Relaxed point defects in NbTa5Sb2Ir4Al4Pt2 (C222)

Each is one defect in a periodic cell, named by the atoms that it adds and removes. Nearby atoms may have rearranged, and its site needn't be the most stable one. Unless it was free, the lattice is the bulk crystal's, which may come from another functional.

One Pt vacancy (Al16Ir16Nb4Pt7Sb8Ta20), relaxed in r2SCAN:
71
Lattice="3.0431 -9.113 6.086 3.0431 -9.113 -6.086 18.2583 -18.226 0" pbc="T T T"
Nb 3.053 -9.118 -6.081
Ir 19.798 -25.761 -4.564
Pt 16.737 -22.782 -4.565
Ir 13.675 -19.804 -4.564
Ir 10.641 -16.666 -4.556
Pt 7.608 -13.669 -4.564
Ir 4.574 -10.673 -4.556
Ta 18.266 -27.335 -3.047
Ta 15.218 -24.263 -3.049
Al 18.292 -24.308 -3.045
Al 15.182 -21.257 -3.045
Ta 18.255 -21.302 -3.049
Sb 12.17 -18.252 -3.043
Ta 9.13 -18.218 -3.04
Ta 15.208 -18.23 -3.047
Ta 6.092 -15.152 -3.047
Al 9.128 -15.192 -3.008
Ta 9.124 -12.187 -3.047
Al 6.088 -12.147 -3.008
Sb 3.045 -9.087 -3.043
Ta 6.085 -9.121 -3.04
Ir 19.784 -28.895 -1.523
Ir 16.742 -25.782 -1.529
Pt 13.672 -22.772 -1.542
Ir 10.641 -19.801 -1.544
Ir 16.732 -19.783 -1.529
Ir 7.611 -16.651 -1.505
Ir 13.69 -16.67 -1.523
Pt 4.585 -13.662 -1.501
Pt 10.63 -13.677 -1.501
Ir 7.604 -10.688 -1.505
Ir 4.574 -7.538 -1.544
Pt 1.543 -4.567 -1.542
Ta 21.295 -33.378 0.003
Al 21.337 -30.375 0.001
Sb 18.253 -27.347 0.006
Ta 12.167 -24.266 0.005
Al 15.21 -24.295 -0.006
Ta 18.266 -24.269 -0.008
Al 12.17 -21.262 -0.034
Ta 15.207 -21.296 -0.008
Al 18.264 -21.27 -0.006
Sb 9.136 -18.209 -0.005
Nb 12.156 -18.226 -0.003
Sb 15.221 -18.218 0.006
Al 6.083 -15.185 -0.005
Al 12.136 -15.19 0.001
Al 9.133 -12.154 -0.005
Ta 12.178 -12.187 0.003
Nb 3.059 -9.113 -0.003
Sb 6.08 -9.13 -0.005
Nb 9.119 -9.108 0.005
Al 3.045 -6.077 -0.034
Ta 3.048 -3.073 0.005
Ta 8.99 -15.026 0.139
Ta 6.225 -12.313 0.139
Ir 19.782 -25.783 1.522
Pt 16.737 -22.782 1.521
Ir 13.692 -19.782 1.522
Ir 10.624 -16.65 1.527
Ir 4.591 -10.689 1.527
Ta 6.228 -15.024 2.906
Ta 8.988 -12.315 2.906
Al 18.263 -24.304 3.047
Al 15.211 -21.261 3.047
Sb 12.159 -18.225 3.041
Al 9.134 -15.19 3.048
Al 6.081 -12.149 3.048
Sb 3.057 -9.114 3.041
Ta 15.206 -24.267 3.05
Ta 18.268 -21.298 3.05
